Relaxed structures from a DFT study of the reaction Y-O-H* + Hf(NMe2)4 → Y-O-Hf(NMe2)3* + HNMe2 (next cycle's ligand exchange; following O-H* + YCp3 → O-Y(C5H5)2* + CpH and then O-Y(C5H5)2* + H2O → O-Y(C5H5)(OH)* + CpH and then O-Y(C5H5)(OH)* + H2O → O-Y(OH)2* + CpH; the grafted Y is bonded to three O and one OH of the surface) on α-cristobalite SiO2(101) with 4.9 single silanols per nm²

They can include metastable forms and reference structures, such as a clean host or a free molecule. Learned potentials proposed many of the starting structures, and made any amorphous part.

A slab (C8H41HfN4O66Si32Y), relaxed in r2SCAN+rVV10 with the first 40 atoms held:
153
Lattice="12.8567 0 0 -2.0524 12.6918 0 0 0 27.5" pbc="T T F"
H 7.08 2.814 6
H 3.353 5.987 6
H -0.375 9.16 6
H 8.755 12.333 6
H 1.73 0.184 6.474
H 10.859 3.357 6.474
H 7.132 6.53 6.474
H 3.405 9.703 6.474
O 5.86 1.102 7.332
O 2.133 4.275 7.332
O 11.262 7.448 7.332
O 7.535 10.621 7.332
Si 6.589 2.542 7.355
Si 2.862 5.715 7.355
Si -0.866 8.888 7.355
Si 8.264 12.061 7.355
Si 2.254 0.294 7.843
O 9.266 0.518 7.774
Si 11.383 3.467 7.843
O 5.539 3.691 7.774
Si 7.656 6.64 7.843
O 1.812 6.864 7.774
Si 3.929 9.813 7.843
O 10.942 10.037 7.774
O 0 2.816 7.898
O 9.129 5.989 7.898
O 5.402 9.162 7.898
O 1.675 12.335 7.898
Si 5.232 0.017 8.345
O 2.383 1.84 8.29
Si 1.505 3.19 8.345
O 11.512 5.013 8.29
Si 10.634 6.363 8.345
O 7.785 8.186 8.29
Si 6.907 9.536 8.345
O 4.058 11.358 8.29
O 7.806 2.577 8.414
O 4.078 5.75 8.414
O 0.351 8.923 8.414
O 9.48 12.096 8.414
Si 9.104 1.722 8.843
Si 5.38 4.897 8.849
Si 1.643 8.065 8.842
O 10.41 2.671 8.865
O 6.683 5.85 8.861
O 2.954 9.01 8.868
Si 10.778 11.238 8.853
O -0.775 12.191 8.864
O 5.318 0.617 9.842
O 10.675 6.974 9.838
O 6.896 10.186 9.833
O 1.559 3.762 9.859
O 8.877 1.151 10.333
O 1.368 7.458 10.31
O 10.563 10.663 10.345
O 5.203 4.354 10.354
O 9.317 5.191 11.217
O 5.549 8.422 11.195
O 1.799 11.592 11.185
Si 4.606 0.328 11.256
O 0.148 2.045 11.276
Si 0.957 3.45 11.324
Si 10.055 6.632 11.282
Si 6.308 9.851 11.3
O 3.628 1.561 11.586
O -0.083 4.642 11.682
O 9 7.782 11.682
Si 9.414 1.268 11.848
O 3.43 6.946 11.846
Si 1.964 7.62 11.799
O 5.251 10.969 11.809
Si 5.696 4.513 11.886
Si -1.74 10.769 11.864
O 10.887 0.625 11.968
O -0.266 10.135 11.971
O 7.173 3.879 12.069
O 2.127 9.164 12.222
O 9.538 2.81 12.341
Si 4.917 7.4 12.283
Si 1.266 10.551 12.341
Si 12.414 0.996 12.363
Si 8.718 4.204 12.36
O 5.815 6.064 12.358
O 11.223 6.614 12.403
O 7.515 9.819 12.372
O -1.657 12.311 12.359
O 5.717 0.297 12.471
O 2.08 3.427 12.485
O 8.375 0.474 12.789
Si 3.459 2.618 12.834
O 4.659 3.721 12.809
Si -0.278 5.819 12.768
O 0.987 6.821 12.821
Si 8.824 8.959 12.782
O 10.103 9.945 12.819
Si 5.049 12.17 12.884
O 4.911 8.131 13.746
O 8.863 4.93 13.818
H 4.352 8.918 13.774
O 1.454 11.193 13.772
O 12.549 1.601 13.87
H 12.293 2.518 14.009
O 3.488 1.849 14.215
H 9.745 4.947 14.206
O -0.536 5.151 14.242
H 8.444 7.369 14.277
O 8.621 8.316 14.26
H 8.446 12.413 14.309
O 4.718 11.717 14.378
H 7.637 1.885 14.553
H 7.684 10.886 14.739
Y 4.568 0.05 14.823
H 6.247 2.964 14.789
H 0.2 5.156 14.856
C 8.14 11.787 15.154
C 6.979 2.325 15.302
H -0.051 11.935 15.277
H 1.997 0.769 15.377
H 5.967 9.508 15.412
H 10.069 1.717 15.703
H 9.061 11.488 15.68
O 0.277 12.664 15.823
H 7.593 2.984 15.933
N 7.219 12.474 16.027
N 6.32 1.283 16.092
H 3.746 9.076 16.074
N 5.732 9.715 16.384
C 9.844 1.018 16.524
Hf 5.269 12.081 16.512
H 4.841 7.8 16.646
O 3.177 11.542 16.621
H 4.801 2.638 16.699
C 4.584 8.859 16.733
H 7.759 9.932 16.931
H 10.785 0.842 17.069
C 5.513 1.919 17.133
H 7.139 8.273 17.073
H 2.705 10.879 17.124
H 9.154 1.522 17.21
C 6.896 9.332 17.207
H 4.947 1.173 17.696
H 4.294 9.074 17.763
H 6.135 2.472 17.852
H 6.655 9.519 18.253
N 5.431 12.091 18.571
H 7.537 12.118 18.617
H 3.374 12.022 19.02
C 6.688 12.141 19.299
C 4.339 12.05 19.525
H 8.815 0.359 19.914
H 6.785 11.288 19.99
H 6.399 0.241 20.183
H 4.41 11.168 20.182

A slab (C8H41HfN4O66Si32Y), relaxed in r2SCAN+rVV10 with the first 40 atoms held:
153
Lattice="12.8567 0 0 -2.0524 12.6918 0 0 0 27.5" pbc="T T F"
H 7.08 2.814 6
H 3.353 5.987 6
H -0.375 9.16 6
H 8.755 12.333 6
H 1.73 0.184 6.474
H 10.859 3.357 6.474
H 7.132 6.53 6.474
H 3.405 9.703 6.474
O 5.86 1.102 7.332
O 2.133 4.275 7.332
O 11.262 7.448 7.332
O 7.535 10.621 7.332
Si 6.589 2.542 7.355
Si 2.862 5.715 7.355
Si -0.866 8.888 7.355
Si 8.264 12.061 7.355
Si 2.254 0.294 7.843
O 9.266 0.518 7.774
Si 11.383 3.467 7.843
O 5.539 3.691 7.774
Si 7.656 6.64 7.843
O 1.812 6.864 7.774
Si 3.929 9.813 7.843
O 10.942 10.037 7.774
O 0 2.816 7.898
O 9.129 5.989 7.898
O 5.402 9.162 7.898
O 1.675 12.335 7.898
Si 5.232 0.017 8.345
O 2.383 1.84 8.29
Si 1.505 3.19 8.345
O 11.512 5.013 8.29
Si 10.634 6.363 8.345
O 7.785 8.186 8.29
Si 6.907 9.536 8.345
O 4.058 11.358 8.29
O 7.806 2.577 8.414
O 4.078 5.75 8.414
O 0.351 8.923 8.414
O 9.48 12.096 8.414
Si 9.103 1.722 8.84
Si 5.381 4.892 8.841
O 10.409 2.672 8.866
O 6.678 5.854 8.861
Si 1.652 8.063 8.856
O 2.952 9.022 8.862
Si 10.776 11.238 8.853
O -0.776 12.191 8.865
O 5.294 0.637 9.835
O 10.682 7.005 9.822
O 6.863 10.207 9.825
O 1.53 3.77 9.856
O 8.874 1.141 10.324
O 5.222 4.267 10.313
O 1.493 7.458 10.346
O 10.536 10.678 10.35
Si 4.545 0.426 11.245
O 9.255 5.297 11.208
O 5.424 8.558 11.243
O 1.694 11.715 11.209
Si 0.917 3.542 11.331
Si 10.019 6.723 11.256
Si 6.227 9.961 11.29
O 0.104 2.136 11.359
O 3.604 1.697 11.545
O -0.097 4.767 11.642
O 8.97 7.903 11.591
Si 9.383 1.335 11.839
Si 5.709 4.533 11.83
O 5.227 11.136 11.773
Si 1.959 7.713 11.881
Si 11.06 10.819 11.876
O 10.836 0.655 12.02
O -0.328 10.194 12.017
O 7.176 3.909 12.111
O 5.851 6.116 12.104
O 9.561 2.89 12.244
O 3.424 7.091 12.182
O 2.065 9.282 12.2
Si 8.725 4.268 12.347
Si 4.983 7.452 12.344
O -1.713 12.367 12.349
Si 12.359 1.056 12.394
O 11.166 6.741 12.395
O 7.441 9.92 12.363
Si 1.2 10.649 12.361
O 5.648 0.405 12.468
O 2.052 3.553 12.479
Si 8.741 9.038 12.719
O 8.31 0.623 12.808
Si 3.434 2.742 12.806
O 4.643 3.836 12.799
Si -0.345 5.913 12.756
O 0.901 6.937 12.836
O 10.028 10.006 12.836
Si 4.993 12.301 12.88
O 8.955 4.954 13.815
O 5.331 8.01 13.839
O 1.381 11.295 13.793
O 12.472 1.741 13.877
H 6.279 7.965 14.043
H 9.87 4.935 14.131
O 8.362 8.307 14.137
O 3.446 1.96 14.181
O -0.689 5.22 14.195
H 8.748 7.434 14.281
H 8.31 12.418 14.306
H -0.214 4.407 14.398
O 4.663 11.869 14.379
H 12.011 1.293 14.592
H 7.616 1.964 14.625
H 7.54 10.908 14.744
Y 4.524 0.169 14.799
H 6.25 3.077 14.833
H -0.073 12.106 15.137
H 2.016 0.944 15.242
C 8.02 11.793 15.165
H 5.619 9.704 15.298
C 6.953 2.418 15.362
O 2.229 0.134 15.738
H 8.947 11.463 15.664
H 10.038 1.715 15.784
H 3.433 9.262 15.803
H 7.568 3.061 16.009
N 6.248 1.392 16.133
N 7.136 12.486 16.064
N 5.406 9.807 16.29
H 4.43 7.922 16.386
C 4.205 8.983 16.518
Hf 5.154 12.172 16.542
C 9.814 0.99 16.587
H 4.744 2.78 16.699
O 3.053 11.719 16.653
H 6.731 8.227 16.824
H 7.431 9.862 16.886
H 2.602 10.949 16.998
H 10.757 0.769 17.113
C 6.535 9.275 17.074
C 5.428 2.047 17.153
H 9.158 1.502 17.3
H 3.852 9.147 17.539
H 4.831 1.314 17.699
H 6.042 2.588 17.887
H 6.286 9.349 18.132
H 7.46 11.936 18.608
N 5.364 12.121 18.591
H 3.312 12.217 19.052
C 6.626 12.018 19.303
C 4.277 12.157 19.553
H 8.851 0.199 19.951
H 6.642 11.133 19.96
H 6.418 0.331 20.226
H 4.277 11.26 20.192

A slab (C8H41HfN4O66Si32Y), relaxed in r2SCAN+rVV10 with the first 40 atoms held:
153
Lattice="12.8567 0 0 -2.0524 12.6918 0 0 0 27.5" pbc="T T F"
H 7.08 2.814 6
H 3.353 5.987 6
H -0.375 9.16 6
H 8.755 12.333 6
H 1.73 0.184 6.474
H 10.859 3.357 6.474
H 7.132 6.53 6.474
H 3.405 9.703 6.474
O 5.86 1.102 7.332
O 2.133 4.275 7.332
O 11.262 7.448 7.332
O 7.535 10.621 7.332
Si 6.589 2.542 7.355
Si 2.862 5.715 7.355
Si -0.866 8.888 7.355
Si 8.264 12.061 7.355
Si 2.254 0.294 7.843
O 9.266 0.518 7.774
Si 11.383 3.467 7.843
O 5.539 3.691 7.774
Si 7.656 6.64 7.843
O 1.812 6.864 7.774
Si 3.929 9.813 7.843
O 10.942 10.037 7.774
O 0 2.816 7.898
O 9.129 5.989 7.898
O 5.402 9.162 7.898
O 1.675 12.335 7.898
Si 5.232 0.017 8.345
O 2.383 1.84 8.29
Si 1.505 3.19 8.345
O 11.512 5.013 8.29
Si 10.634 6.363 8.345
O 7.785 8.186 8.29
Si 6.907 9.536 8.345
O 4.058 11.358 8.29
O 7.806 2.577 8.414
O 4.078 5.75 8.414
O 0.351 8.923 8.414
O 9.48 12.096 8.414
Si 9.104 1.722 8.841
Si 5.379 4.893 8.844
Si 1.649 8.063 8.849
O 10.409 2.672 8.866
O 6.68 5.851 8.861
O 2.953 9.017 8.864
Si 10.776 11.238 8.853
O -0.776 12.191 8.865
O 5.313 0.635 9.839
O 1.542 3.784 9.847
O 10.688 6.983 9.833
O 6.871 10.187 9.835
O 8.884 1.147 10.331
O 5.204 4.286 10.321
O 1.447 7.452 10.329
O 10.536 10.68 10.349
Si 4.578 0.378 11.25
O 9.239 5.267 11.202
O 1.743 11.66 11.158
O 0.096 2.105 11.279
Si 0.917 3.508 11.305
Si 10.025 6.682 11.264
O 5.486 8.512 11.278
Si 6.271 9.923 11.315
O 3.623 1.629 11.586
O -0.119 4.711 11.641
O 8.998 7.871 11.617
Si 9.398 1.328 11.845
Si 5.691 4.512 11.845
Si 1.968 7.682 11.845
O 5.274 11.097 11.809
Si 11.082 10.808 11.869
O 10.852 0.658 12.037
O -0.303 10.181 11.977
O 7.158 3.862 12.081
O 3.426 7.023 12.053
O 5.855 6.083 12.179
O 2.085 9.241 12.194
O 9.562 2.881 12.277
Si 8.694 4.246 12.34
Si 1.229 10.619 12.324
Si 12.39 1.049 12.373
O 11.167 6.646 12.413
Si 4.96 7.417 12.353
O 7.492 9.894 12.379
O -1.697 12.355 12.351
O 5.67 0.322 12.489
O 2.039 3.498 12.459
Si -0.309 5.87 12.747
Si 8.789 9.008 12.749
O 8.324 0.615 12.82
Si 3.422 2.701 12.822
O 4.628 3.797 12.802
O 0.925 6.902 12.821
O 10.072 9.986 12.837
Si 5.027 12.256 12.916
O 1.408 11.293 13.739
O 8.879 4.95 13.809
O 12.548 1.67 13.874
O 5.083 7.989 13.865
H -0.303 2.629 13.969
O 3.392 1.956 14.212
H 9.77 4.907 14.176
O -0.519 5.133 14.199
H 8.671 7.352 14.24
H 5.969 8.159 14.204
O 8.474 8.294 14.18
O 4.772 11.818 14.434
H 7.522 11.283 14.529
H 8.982 12.298 14.595
H 9.032 0.891 14.74
Y 4.521 0.185 14.767
H 0.074 5.4 14.905
H -0.007 11.959 15.092
C 8.108 11.955 15.154
H 1.882 0.779 15.265
N 9.325 0.402 15.584
O 6.299 1.398 15.574
H 3.134 9.925 15.631
O 0.184 12.684 15.709
H 5.243 9.456 15.823
H 11.066 1.572 15.913
H 6.155 2.271 15.944
H 8.443 11.408 16.033
H 6.931 9.041 16.172
C 10.118 1.335 16.403
Hf 5.199 12.358 16.518
H 9.554 2.251 16.565
C 5.989 9.401 16.616
H 1.65 10.172 16.556
C 2.74 10.307 16.575
N 3.09 11.719 16.756
H 5.654 8.634 17.332
N 6.17 10.693 17.252
H 10.318 0.88 17.374
H 7.56 2.759 17.351
H 3.137 9.684 17.39
H 8.129 10.188 17.861
H 1.344 12.076 17.909
C 2.429 12.224 17.963
H 4.677 0.6 18.089
N 7.437 0.835 18.203
C 7.454 2.275 18.323
C 7.193 10.604 18.268
H 7.418 11.585 18.69
H 6.532 2.656 18.792
H 2.788 11.714 18.868
H 8.291 2.619 18.95
H 6.894 9.94 19.096
C 7.348 0.249 19.53
H 5.208 11.855 19.477
H 8.229 0.492 20.143
H 6.467 0.628 20.07

A slab (H17O66Si32Y), relaxed in r2SCAN+rVV10 with the first 40 atoms held:
116
Lattice="12.8567 0 0 -2.0524 12.6918 0 0 0 27.5" pbc="T T F"
H 7.08 2.814 6
H 3.353 5.987 6
H -0.375 9.16 6
H 8.755 12.333 6
H 1.73 0.184 6.474
H 10.859 3.357 6.474
H 7.132 6.53 6.474
H 3.405 9.703 6.474
O 5.86 1.102 7.332
O 2.133 4.275 7.332
O 11.262 7.448 7.332
O 7.535 10.621 7.332
Si 6.589 2.542 7.355
Si 2.862 5.715 7.355
Si -0.866 8.888 7.355
Si 8.264 12.061 7.355
Si 2.254 0.294 7.843
O 9.266 0.518 7.774
Si 11.383 3.467 7.843
O 5.539 3.691 7.774
Si 7.656 6.64 7.843
O 1.812 6.864 7.774
Si 3.929 9.813 7.843
O 10.942 10.037 7.774
O 0 2.816 7.898
O 9.129 5.989 7.898
O 5.402 9.162 7.898
O 1.675 12.335 7.898
Si 5.232 0.017 8.345
O 2.383 1.84 8.29
Si 1.505 3.19 8.345
O 11.512 5.013 8.29
Si 10.634 6.363 8.345
O 7.785 8.186 8.29
Si 6.907 9.536 8.345
O 4.058 11.358 8.29
O 7.806 2.577 8.414
O 4.078 5.75 8.414
O 0.351 8.923 8.414
O 9.48 12.096 8.414
Si 9.106 1.722 8.848
Si 5.38 4.895 8.842
Si 1.651 8.062 8.85
O 10.409 2.673 8.866
O 6.68 5.853 8.86
O 2.951 9.021 8.862
Si 10.776 11.237 8.853
O -0.776 12.191 8.865
O 5.277 0.645 9.829
O 10.682 6.998 9.827
O 6.876 10.204 9.826
O 1.533 3.768 9.856
O 5.209 4.297 10.322
O 1.474 7.437 10.326
O 10.534 10.67 10.345
O 8.911 1.158 10.352
Si 4.524 0.444 11.237
O 9.231 5.3 11.199
O 1.682 11.731 11.229
O 0.082 2.141 11.349
Si 0.916 3.537 11.329
Si 10.018 6.714 11.262
O 5.46 8.555 11.268
Si 6.262 9.953 11.297
O 3.59 1.713 11.542
O -0.104 4.762 11.637
O 8.988 7.905 11.61
Si 5.698 4.55 11.841
Si 1.98 7.706 11.842
O 5.258 11.145 11.757
Si 9.415 1.36 11.875
Si 11.075 10.802 11.866
O -0.314 10.168 11.99
O 10.859 0.687 12.105
O 7.159 3.891 12.083
O 3.437 7.062 12.105
O 2.101 9.278 12.127
O 5.869 6.124 12.156
O 9.564 2.918 12.282
Si 8.695 4.282 12.343
Si 1.212 10.62 12.349
O -1.683 12.353 12.328
O 5.661 0.434 12.421
Si 12.408 1.046 12.418
O 11.164 6.684 12.406
Si 4.978 7.456 12.365
O 7.471 9.941 12.372
O 2.037 3.542 12.489
Si -0.309 5.916 12.748
Si 8.76 9.038 12.744
O 8.32 0.642 12.835
Si 3.433 2.748 12.817
O 4.627 3.854 12.8
O 0.92 6.956 12.821
O 10.053 10.002 12.841
Si 4.989 12.356 12.783
O 8.875 4.998 13.803
O 1.388 11.192 13.808
O -0.21 1.583 13.943
O 5.177 8.047 13.863
H -0.312 2.526 14.108
O 3.465 1.967 14.186
H 9.74 4.903 14.216
O -0.521 5.19 14.202
H 6.086 8.092 14.186
O 8.392 8.318 14.16
H 8.674 7.402 14.262
O 4.548 11.922 14.306
Y 4.246 0.124 14.943
H 0.109 5.413 14.891
H 5.138 11.513 14.942
H -0.381 11.875 15.023
H 1.368 0.683 15.099
O -0.164 12.673 15.523
O 2.908 12.654 16.838
H 3.012 12.628 17.785

A slab (C6H34HfN3O66Si32Y), relaxed in r2SCAN+rVV10 with the first 40 atoms held:
143
Lattice="12.8567 0 0 -2.0524 12.6918 0 0 0 27.5" pbc="T T F"
H 7.08 2.814 6
H 3.353 5.987 6
H -0.375 9.16 6
H 8.755 12.333 6
H 1.73 0.184 6.474
H 10.859 3.357 6.474
H 7.132 6.53 6.474
H 3.405 9.703 6.474
O 5.86 1.102 7.332
O 2.133 4.275 7.332
O 11.262 7.448 7.332
O 7.535 10.621 7.332
Si 6.589 2.542 7.355
Si 2.862 5.715 7.355
Si -0.866 8.888 7.355
Si 8.264 12.061 7.355
Si 2.254 0.294 7.843
O 9.266 0.518 7.774
Si 11.383 3.467 7.843
O 5.539 3.691 7.774
Si 7.656 6.64 7.843
O 1.812 6.864 7.774
Si 3.929 9.813 7.843
O 10.942 10.037 7.774
O 0 2.816 7.898
O 9.129 5.989 7.898
O 5.402 9.162 7.898
O 1.675 12.335 7.898
Si 5.232 0.017 8.345
O 2.383 1.84 8.29
Si 1.505 3.19 8.345
O 11.512 5.013 8.29
Si 10.634 6.363 8.345
O 7.785 8.186 8.29
Si 6.907 9.536 8.345
O 4.058 11.358 8.29
O 7.806 2.577 8.414
O 4.078 5.75 8.414
O 0.351 8.923 8.414
O 9.48 12.096 8.414
Si 9.101 1.72 8.845
Si 5.383 4.897 8.844
O 10.41 2.667 8.868
O 6.682 5.854 8.861
Si 1.646 8.063 8.852
O 2.954 9.013 8.864
Si 10.775 11.236 8.855
O -0.777 12.191 8.865
O 5.254 0.655 9.839
O 10.675 6.991 9.829
O 6.944 10.196 9.818
O 1.565 3.749 9.866
O 8.851 1.144 10.334
O 5.224 4.319 10.335
O 1.421 7.459 10.331
O 10.532 10.669 10.346
O 5.529 8.448 11.142
O 1.768 11.601 11.14
O 9.317 5.224 11.216
Si 4.558 0.335 11.26
O 0.115 2.075 11.292
Si 0.941 3.474 11.33
Si 10.048 6.67 11.274
Si 6.304 9.861 11.252
O 8.98 7.821 11.648
O 3.573 1.516 11.735
O -0.082 4.685 11.654
O 5.246 11.021 11.658
Si 9.389 1.285 11.85
Si 5.708 4.52 11.864
Si 1.943 7.665 11.85
Si 11.071 10.781 11.871
O 10.846 0.611 11.972
O 3.431 7.049 11.996
O -0.311 10.163 11.973
O 7.186 3.913 12.107
O 2.063 9.215 12.237
Si 12.367 1.013 12.348
O 9.532 2.824 12.307
O 5.816 6.086 12.267
Si 4.958 7.451 12.291
Si 1.216 10.603 12.336
O 5.724 0.323 12.431
Si 8.739 4.233 12.368
O 11.219 6.69 12.39
O 7.463 9.857 12.375
O -1.71 12.327 12.357
O 2.051 3.447 12.51
Si 5.039 12.188 12.738
O 8.349 0.49 12.814
O 4.655 3.732 12.77
Si -0.312 5.838 12.764
O 0.952 6.841 12.835
Si 8.768 8.977 12.763
O 10.051 9.955 12.826
Si 3.438 2.669 12.894
O 5.108 8.235 13.721
O 1.418 11.317 13.72
O 12.449 1.763 13.8
O 8.964 4.948 13.818
H 9.868 4.915 14.161
O -0.636 5.13 14.202
H 3.64 5.789 14.163
H 5.928 8.064 14.202
O 8.422 8.293 14.199
O 4.683 11.548 14.221
H -0.333 4.219 14.284
H 8.702 7.378 14.32
H 4.79 10.588 14.292
O 3.475 2.05 14.372
H 12.365 1.209 14.579
H 6.364 5.913 14.704
Y 4.576 0.068 14.891
C 3.617 5.56 15.236
H 1.35 2.679 15.369
H 2.725 4.928 15.38
N 4.801 4.885 15.713
C 5.998 5.683 15.715
H 3.427 6.502 15.774
O 5.664 1.577 15.949
H 6.799 5.149 16.23
H 5.84 6.64 16.241
C 1.216 2.774 16.445
Hf 4.479 2.987 16.359
H 0.635 11.684 16.504
O 1.265 12.407 16.56
H 1.055 3.823 16.705
H 0.322 2.217 16.752
H 2.541 1.258 16.887
N 2.41 2.265 17.134
N 5.168 3.317 18.256
H 4.441 5.282 18.389
H 6.092 1.452 18.472
C 2.23 2.315 18.596
H 1.289 1.833 18.883
H 2.214 3.351 18.935
C 4.943 4.533 19.006
H 3.059 1.804 19.079
C 5.876 2.343 19.06
H 6.829 2.752 19.431
H 5.891 4.97 19.358
H 4.326 4.359 19.904
H 5.298 2.044 19.951

A slab (C6H34HfN3O66Si32Y), relaxed in r2SCAN+rVV10 with the first 40 atoms held:
143
Lattice="12.8567 0 0 -2.0524 12.6918 0 0 0 27.5" pbc="T T F"
H 7.08 2.814 6
H 3.353 5.987 6
H -0.375 9.16 6
H 8.755 12.333 6
H 1.73 0.184 6.474
H 10.859 3.357 6.474
H 7.132 6.53 6.474
H 3.405 9.703 6.474
O 5.86 1.102 7.332
O 2.133 4.275 7.332
O 11.262 7.448 7.332
O 7.535 10.621 7.332
Si 6.589 2.542 7.355
Si 2.862 5.715 7.355
Si -0.866 8.888 7.355
Si 8.264 12.061 7.355
Si 2.254 0.294 7.843
O 9.266 0.518 7.774
Si 11.383 3.467 7.843
O 5.539 3.691 7.774
Si 7.656 6.64 7.843
O 1.812 6.864 7.774
Si 3.929 9.813 7.843
O 10.942 10.037 7.774
O 0 2.816 7.898
O 9.129 5.989 7.898
O 5.402 9.162 7.898
O 1.675 12.335 7.898
Si 5.232 0.017 8.345
O 2.383 1.84 8.29
Si 1.505 3.19 8.345
O 11.512 5.013 8.29
Si 10.634 6.363 8.345
O 7.785 8.186 8.29
Si 6.907 9.536 8.345
O 4.058 11.358 8.29
O 7.806 2.577 8.414
O 4.078 5.75 8.414
O 0.351 8.923 8.414
O 9.48 12.096 8.414
Si 9.101 1.719 8.846
Si 5.378 4.897 8.838
O 10.408 2.669 8.869
O 6.684 5.846 8.864
Si 1.649 8.064 8.85
O 2.956 9.016 8.863
Si 10.776 11.236 8.854
O -0.777 12.191 8.865
O 5.269 0.663 9.834
O 10.678 6.957 9.845
O 6.957 10.203 9.814
O 1.552 3.756 9.864
O 8.857 1.143 10.337
O 5.161 4.318 10.321
O 1.449 7.463 10.332
O 10.545 10.661 10.344
O 5.636 8.389 11.133
O 1.8 11.587 11.112
Si 4.584 0.32 11.253
O 0.116 2.087 11.3
Si 0.949 3.481 11.34
O 9.366 5.219 11.322
Si 10.109 6.659 11.322
Si 6.347 9.834 11.253
O 3.59 1.483 11.744
O -0.06 4.692 11.7
O 9.044 7.817 11.692
O 5.252 10.954 11.675
Si 5.711 4.468 11.828
Si 2.007 7.676 11.839
O 10.871 0.603 11.95
Si 9.405 1.256 11.851
O 7.184 3.812 11.943
O -0.273 10.152 11.949
Si 11.111 10.78 11.859
O 3.497 7.059 11.967
O 2.124 9.227 12.224
Si 12.39 1.002 12.345
O 5.857 6.02 12.274
Si 5.032 7.409 12.28
Si 1.252 10.598 12.315
O -1.663 12.329 12.328
O 5.756 0.294 12.418
O 9.516 2.786 12.355
Si 8.697 4.182 12.362
O 11.293 6.693 12.419
O 7.514 9.863 12.367
O 2.09 3.442 12.487
Si 5.058 12.142 12.734
O 8.381 0.427 12.805
O 4.698 3.677 12.779
Si -0.226 5.858 12.815
O 1.031 6.869 12.84
Si 8.818 8.994 12.777
O 10.103 9.969 12.838
Si 3.451 2.645 12.89
O 5.19 8.193 13.709
O 1.442 11.326 13.696
O 12.452 1.697 13.821
O 8.791 4.902 13.823
H 3.702 5.787 14.103
H 6.051 8.097 14.139
O 8.441 8.345 14.224
O 4.693 11.524 14.226
H 12.126 4.337 14.346
O -0.344 5.217 14.3
H 4.795 10.565 14.305
O 3.464 2.033 14.372
H 8.857 7.503 14.435
H -0.172 1.125 14.555
H 8.336 4.473 14.553
H 6.39 5.941 14.801
Y 4.606 0.061 14.875
C 3.614 5.553 15.17
H 1.338 2.823 15.346
H 2.725 4.909 15.255
N 4.78 4.896 15.718
H 3.379 6.489 15.699
C 5.958 5.717 15.789
O 5.705 1.617 15.865
Hf 4.474 2.979 16.317
H 5.749 6.682 16.278
C 1.216 2.874 16.426
H 6.722 5.212 16.388
H 0.725 11.687 16.599
O 1.335 12.428 16.573
H 0.301 2.343 16.717
H 1.1 3.918 16.721
H 2.497 1.296 16.82
N 2.393 2.294 17.092
N 5.184 3.277 18.215
H 6.169 1.438 18.371
H 4.39 5.211 18.412
C 2.224 2.303 18.556
H 1.272 1.839 18.836
H 2.237 3.329 18.925
H 3.043 1.755 19.017
C 5.922 2.301 18.989
C 4.921 4.461 19.003
H 6.86 2.729 19.377
H 5.855 4.918 19.365
H 5.352 1.951 19.866
H 4.316 4.239 19.899
